Relaxed structures from a DFT study of the step SbH3(g) → SbH2* + H* (at the two atoms of one dimer (bare Si and bare Si)) on clean Si(001)-2×1

They can include metastable forms, forms that only their symmetry keeps from distorting, and reference structures, such as a clean host or a free molecule. Many lattices were held, and may come from another functional. Learned potentials proposed many of the starting structures, and made any amorphous part.

A slab (35 H, 1 Sb and 112 Si atoms), relaxed in r2SCAN+rVV10 with the first 64 atoms held:
148
Lattice="15.3748 0 0 0 15.3748 0 0 0 22" pbc="T T F"
H 1.922 0.789 4.75
H 5.766 0.789 4.75
H 9.609 0.789 4.75
H 13.453 0.789 4.75
H 1.922 3.055 4.75
H 5.766 3.055 4.75
H 9.609 3.055 4.75
H 13.453 3.055 4.75
H 1.922 4.633 4.75
H 5.766 4.633 4.75
H 9.609 4.633 4.75
H 13.453 4.633 4.75
H 1.922 6.899 4.75
H 5.766 6.899 4.75
H 9.609 6.899 4.75
H 13.453 6.899 4.75
H 1.922 8.476 4.75
H 5.766 8.476 4.75
H 9.609 8.476 4.75
H 13.453 8.476 4.75
H 1.922 10.742 4.75
H 5.766 10.742 4.75
H 9.609 10.742 4.75
H 13.453 10.742 4.75
H 1.922 12.32 4.75
H 5.766 12.32 4.75
H 9.609 12.32 4.75
H 13.453 12.32 4.75
H 1.922 14.586 4.75
H 5.766 14.586 4.75
H 9.609 14.586 4.75
H 13.453 14.586 4.75
Si 1.922 1.922 5.718
Si 5.766 1.922 5.718
Si 9.609 1.922 5.718
Si 13.453 1.922 5.718
Si 1.922 5.766 5.718
Si 5.766 5.766 5.718
Si 9.609 5.766 5.718
Si 13.453 5.766 5.718
Si 1.922 9.609 5.718
Si 5.766 9.609 5.718
Si 9.609 9.609 5.718
Si 13.453 9.609 5.718
Si 1.922 13.453 5.718
Si 5.766 13.453 5.718
Si 9.609 13.453 5.718
Si 13.453 13.453 5.718
Si 0 1.922 7.077
Si 3.844 1.922 7.077
Si 7.687 1.922 7.077
Si 11.531 1.922 7.077
Si 0 5.766 7.077
Si 3.844 5.766 7.077
Si 7.687 5.766 7.077
Si 11.531 5.766 7.077
Si 0 9.609 7.077
Si 3.844 9.609 7.077
Si 7.687 9.609 7.077
Si 11.531 9.609 7.077
Si 0 13.453 7.077
Si 3.844 13.453 7.077
Si 7.687 13.453 7.077
Si 11.531 13.453 7.077
Si 3.862 0 8.436
Si 7.624 0 8.431
Si 11.545 0 8.435
Si 15.311 0 8.43
Si 3.903 3.842 8.429
Si 7.67 3.841 8.432
Si 11.587 3.844 8.436
Si 15.355 3.843 8.434
Si 3.86 7.687 8.435
Si 7.63 7.688 8.426
Si 11.558 7.688 8.427
Si 15.313 7.688 8.43
Si 3.904 11.532 8.429
Si 7.672 11.533 8.433
Si 11.588 11.53 8.436
Si 15.355 11.531 8.434
Si 1.891 0 9.687
Si 9.576 0 9.691
Si 1.95 3.844 9.688
Si 9.631 3.845 9.698
Si 1.891 7.687 9.689
Si 9.589 7.69 9.672
Si 1.951 11.53 9.688
Si 9.632 11.528 9.701
Si 5.741 0 9.892
Si 13.425 0 9.887
Si 5.791 3.836 9.881
Si 13.478 3.846 9.89
Si 5.744 7.687 9.882
Si 13.432 7.688 9.889
Si 5.792 11.537 9.881
Si 13.478 11.529 9.891
Si 1.924 1.922 11.011
Si 9.61 1.92 11.023
Si 1.921 5.765 11.016
Si 9.638 5.777 10.996
Si 1.922 9.609 11.015
Si 9.644 9.598 11.004
Si 1.923 13.452 11.012
Si 9.61 13.456 11.022
Si 5.77 1.922 11.302
Si 13.456 1.921 11.294
Si 5.758 5.759 11.279
Si 13.448 5.766 11.296
Si 5.759 9.614 11.281
Si 13.448 9.609 11.3
Si 5.77 13.452 11.301
Si 13.456 13.454 11.294
Si 0.109 1.815 12.546
Si 3.738 2.028 12.546
Si 3.741 5.655 12.544
Si 11.407 5.718 12.524
Si 7.8 5.801 12.499
Si 0.102 5.871 12.547
Si 0.103 9.503 12.548
Si 7.8 9.57 12.502
Si 3.741 9.721 12.545
Si 11.414 9.658 12.537
Si 3.739 13.347 12.547
Si 0.108 13.558 12.546
Si 7.796 1.804 12.564
Si 11.433 2.022 12.551
Si 11.432 13.355 12.55
Si 7.796 13.568 12.562
Si 2.854 0 13.281
Si 10.545 0.001 13.294
Si 0.989 3.845 13.28
Si 8.728 3.81 13.281
Si 2.865 7.688 13.272
Si 0.99 11.529 13.282
Si 8.728 11.562 13.279
Si 8.489 7.684 13.744
Si 10.889 7.684 13.722
Si 0.629 -0.001 14.003
Si 3.215 3.843 14.003
Si 10.943 3.869 13.963
Si 0.642 7.687 13.995
Si 3.217 11.533 14.004
Si 10.94 11.511 13.964
Si 8.318 15.373 14.02
H 7.916 7.682 15.12
H 13.414 7.523 15.501
Sb 11.81 7.519 16.147
H 11.831 9.238 16.267

A slab (35 H, 1 Sb and 112 Si atoms), relaxed in rev-vdW-DF2 with the first 64 atoms held:
148
Lattice="15.3748 0 0 0 15.3748 0 0 0 22" pbc="T T F"
H 1.922 0.789 4.75
H 5.766 0.789 4.75
H 9.609 0.789 4.75
H 13.453 0.789 4.75
H 1.922 3.055 4.75
H 5.766 3.055 4.75
H 9.609 3.055 4.75
H 13.453 3.055 4.75
H 1.922 4.633 4.75
H 5.766 4.633 4.75
H 9.609 4.633 4.75
H 13.453 4.633 4.75
H 1.922 6.899 4.75
H 5.766 6.899 4.75
H 9.609 6.899 4.75
H 13.453 6.899 4.75
H 1.922 8.476 4.75
H 5.766 8.476 4.75
H 9.609 8.476 4.75
H 13.453 8.476 4.75
H 1.922 10.742 4.75
H 5.766 10.742 4.75
H 9.609 10.742 4.75
H 13.453 10.742 4.75
H 1.922 12.32 4.75
H 5.766 12.32 4.75
H 9.609 12.32 4.75
H 13.453 12.32 4.75
H 1.922 14.586 4.75
H 5.766 14.586 4.75
H 9.609 14.586 4.75
H 13.453 14.586 4.75
Si 1.922 1.922 5.718
Si 5.766 1.922 5.718
Si 9.609 1.922 5.718
Si 13.453 1.922 5.718
Si 1.922 5.766 5.718
Si 5.766 5.766 5.718
Si 9.609 5.766 5.718
Si 13.453 5.766 5.718
Si 1.922 9.609 5.718
Si 5.766 9.609 5.718
Si 9.609 9.609 5.718
Si 13.453 9.609 5.718
Si 1.922 13.453 5.718
Si 5.766 13.453 5.718
Si 9.609 13.453 5.718
Si 13.453 13.453 5.718
Si 0 1.922 7.077
Si 3.844 1.922 7.077
Si 7.687 1.922 7.077
Si 11.531 1.922 7.077
Si 0 5.766 7.077
Si 3.844 5.766 7.077
Si 7.687 5.766 7.077
Si 11.531 5.766 7.077
Si 0 9.609 7.077
Si 3.844 9.609 7.077
Si 7.687 9.609 7.077
Si 11.531 9.609 7.077
Si 0 13.453 7.077
Si 3.844 13.453 7.077
Si 7.687 13.453 7.077
Si 11.531 13.453 7.077
Si 3.862 0 8.448
Si 7.624 0 8.444
Si 11.544 0 8.447
Si 15.311 0 8.443
Si 3.903 3.842 8.442
Si 7.671 3.841 8.444
Si 11.587 3.844 8.448
Si 15.355 3.843 8.446
Si 3.859 7.687 8.447
Si 7.629 7.688 8.438
Si 11.558 7.687 8.439
Si 15.313 7.688 8.443
Si 3.903 11.532 8.443
Si 7.673 11.533 8.445
Si 11.588 11.53 8.449
Si 15.356 11.531 8.446
Si 1.892 -0.001 9.713
Si 9.576 0 9.718
Si 1.948 3.845 9.714
Si 9.629 3.844 9.724
Si 1.892 7.687 9.716
Si 9.589 7.69 9.695
Si 1.949 11.53 9.714
Si 9.631 11.529 9.727
Si 5.739 -0.001 9.914
Si 13.424 0 9.907
Si 5.792 3.835 9.9
Si 13.479 3.846 9.91
Si 5.743 7.687 9.901
Si 13.431 7.688 9.909
Si 5.793 11.538 9.901
Si 13.48 11.528 9.911
Si 1.924 1.922 11.048
Si 9.637 5.776 11.03
Si 9.644 9.598 11.039
Si 1.924 13.452 11.05
Si 9.611 1.92 11.061
Si 1.92 5.765 11.054
Si 1.922 9.609 11.054
Si 9.611 13.457 11.06
Si 5.771 1.922 11.331
Si 13.457 1.921 11.322
Si 5.755 5.759 11.305
Si 13.448 5.766 11.324
Si 5.757 9.614 11.307
Si 13.448 9.61 11.328
Si 5.771 13.452 11.33
Si 13.457 13.454 11.321
Si 7.795 5.801 12.54
Si 7.795 9.569 12.544
Si 0.104 1.805 12.592
Si 7.792 1.793 12.611
Si 3.743 2.038 12.592
Si 11.44 2.03 12.598
Si 3.745 5.646 12.59
Si 11.41 5.709 12.565
Si 0.096 5.88 12.594
Si 0.097 9.493 12.594
Si 3.746 9.73 12.591
Si 11.417 9.667 12.579
Si 3.744 13.338 12.593
Si 11.439 13.345 12.597
Si 0.104 13.567 12.593
Si 7.793 13.578 12.61
Si 2.851 0 13.328
Si 10.545 0 13.343
Si 0.99 3.845 13.329
Si 8.735 3.807 13.33
Si 2.862 7.688 13.319
Si 0.992 11.528 13.33
Si 8.736 11.565 13.328
Si 8.49 7.684 13.797
Si 10.901 7.683 13.765
Si 0.611 -0.001 14.094
Si 3.233 3.843 14.094
Si 10.967 3.872 14.053
Si 0.622 7.687 14.087
Si 3.235 11.533 14.095
Si 10.965 11.508 14.056
Si 8.302 15.373 14.115
H 7.909 7.681 15.185
H 13.462 7.533 15.522
Sb 11.849 7.52 16.201
H 11.866 9.261 16.304

A slab (35 H, 1 Sb and 112 Si atoms), relaxed in PBEsol with the first 64 atoms held:
148
Lattice="15.3748 0 0 0 15.3748 0 0 0 22" pbc="T T F"
H 1.922 0.789 4.75
H 5.766 0.789 4.75
H 9.609 0.789 4.75
H 13.453 0.789 4.75
H 1.922 3.055 4.75
H 5.766 3.055 4.75
H 9.609 3.055 4.75
H 13.453 3.055 4.75
H 1.922 4.633 4.75
H 5.766 4.633 4.75
H 9.609 4.633 4.75
H 13.453 4.633 4.75
H 1.922 6.899 4.75
H 5.766 6.899 4.75
H 9.609 6.899 4.75
H 13.453 6.899 4.75
H 1.922 8.476 4.75
H 5.766 8.476 4.75
H 9.609 8.476 4.75
H 13.453 8.476 4.75
H 1.922 10.742 4.75
H 5.766 10.742 4.75
H 9.609 10.742 4.75
H 13.453 10.742 4.75
H 1.922 12.32 4.75
H 5.766 12.32 4.75
H 9.609 12.32 4.75
H 13.453 12.32 4.75
H 1.922 14.586 4.75
H 5.766 14.586 4.75
H 9.609 14.586 4.75
H 13.453 14.586 4.75
Si 1.922 1.922 5.718
Si 5.766 1.922 5.718
Si 9.609 1.922 5.718
Si 13.453 1.922 5.718
Si 1.922 5.766 5.718
Si 5.766 5.766 5.718
Si 9.609 5.766 5.718
Si 13.453 5.766 5.718
Si 1.922 9.609 5.718
Si 5.766 9.609 5.718
Si 9.609 9.609 5.718
Si 13.453 9.609 5.718
Si 1.922 13.453 5.718
Si 5.766 13.453 5.718
Si 9.609 13.453 5.718
Si 13.453 13.453 5.718
Si 0 1.922 7.077
Si 3.844 1.922 7.077
Si 7.687 1.922 7.077
Si 11.531 1.922 7.077
Si 0 5.766 7.077
Si 3.844 5.766 7.077
Si 7.687 5.766 7.077
Si 11.531 5.766 7.077
Si 0 9.609 7.077
Si 3.844 9.609 7.077
Si 7.687 9.609 7.077
Si 11.531 9.609 7.077
Si 0 13.453 7.077
Si 3.844 13.453 7.077
Si 7.687 13.453 7.077
Si 11.531 13.453 7.077
Si 3.861 0 8.435
Si 7.618 0 8.432
Si 11.543 0 8.434
Si 15.305 0 8.431
Si 3.909 3.842 8.431
Si 7.67 3.842 8.432
Si 11.591 3.844 8.437
Si 15.356 3.843 8.433
Si 3.86 7.687 8.434
Si 7.624 7.688 8.428
Si 11.558 7.687 8.425
Si 15.307 7.688 8.429
Si 3.909 11.532 8.431
Si 7.671 11.533 8.432
Si 11.591 11.531 8.437
Si 15.357 11.531 8.433
Si 1.889 -0.001 9.687
Si 9.573 -0.001 9.693
Si 1.952 3.845 9.688
Si 9.631 3.843 9.7
Si 1.889 7.687 9.688
Si 9.588 7.689 9.67
Si 1.952 11.529 9.689
Si 9.631 11.531 9.7
Si 13.419 -0.001 9.887
Si 5.796 3.837 9.883
Si 13.483 3.844 9.888
Si 5.739 7.686 9.884
Si 13.426 7.687 9.888
Si 5.796 11.535 9.884
Si 13.483 11.53 9.888
Si 5.735 15.373 9.894
Si 1.924 1.922 11.014
Si 9.611 1.918 11.028
Si 1.92 5.767 11.02
Si 9.636 5.776 10.999
Si 1.92 9.607 11.02
Si 9.639 9.6 11.003
Si 1.924 13.452 11.017
Si 9.613 13.455 11.029
Si 5.772 1.921 11.299
Si 13.456 1.919 11.289
Si 5.753 5.761 11.28
Si 13.447 5.764 11.289
Si 5.754 9.611 11.282
Si 13.448 9.611 11.29
Si 5.773 13.45 11.298
Si 13.456 13.453 11.289
Si 0.106 1.795 12.543
Si 3.742 2.047 12.544
Si 3.737 5.643 12.55
Si 11.411 5.698 12.521
Si 7.796 5.803 12.499
Si 0.094 5.889 12.543
Si 0.095 9.483 12.544
Si 7.796 9.564 12.501
Si 11.414 9.676 12.524
Si 3.744 13.327 12.546
Si 0.104 13.574 12.544
Si 7.794 1.78 12.566
Si 11.438 2.037 12.552
Si 3.737 9.733 12.551
Si 11.438 13.332 12.555
Si 7.795 13.584 12.565
Si 2.846 -0.001 13.229
Si 0.998 3.844 13.229
Si 8.749 3.798 13.23
Si 2.832 7.688 13.238
Si 0.999 11.526 13.233
Si 8.753 11.567 13.231
Si 10.535 15.372 13.249
Si 8.515 7.682 13.739
Si 10.913 7.686 13.694
Si 3.208 3.843 14.028
Si 10.948 3.869 13.994
Si 0.612 7.686 14.031
Si 3.209 11.533 14.031
Si 10.951 11.5 14
Si 0.637 15.373 14.024
Si 8.324 15.37 14.054
H 7.944 7.681 15.132
H 13.504 7.655 15.366
Sb 11.911 7.608 16.09
H 11.865 9.346 16.119
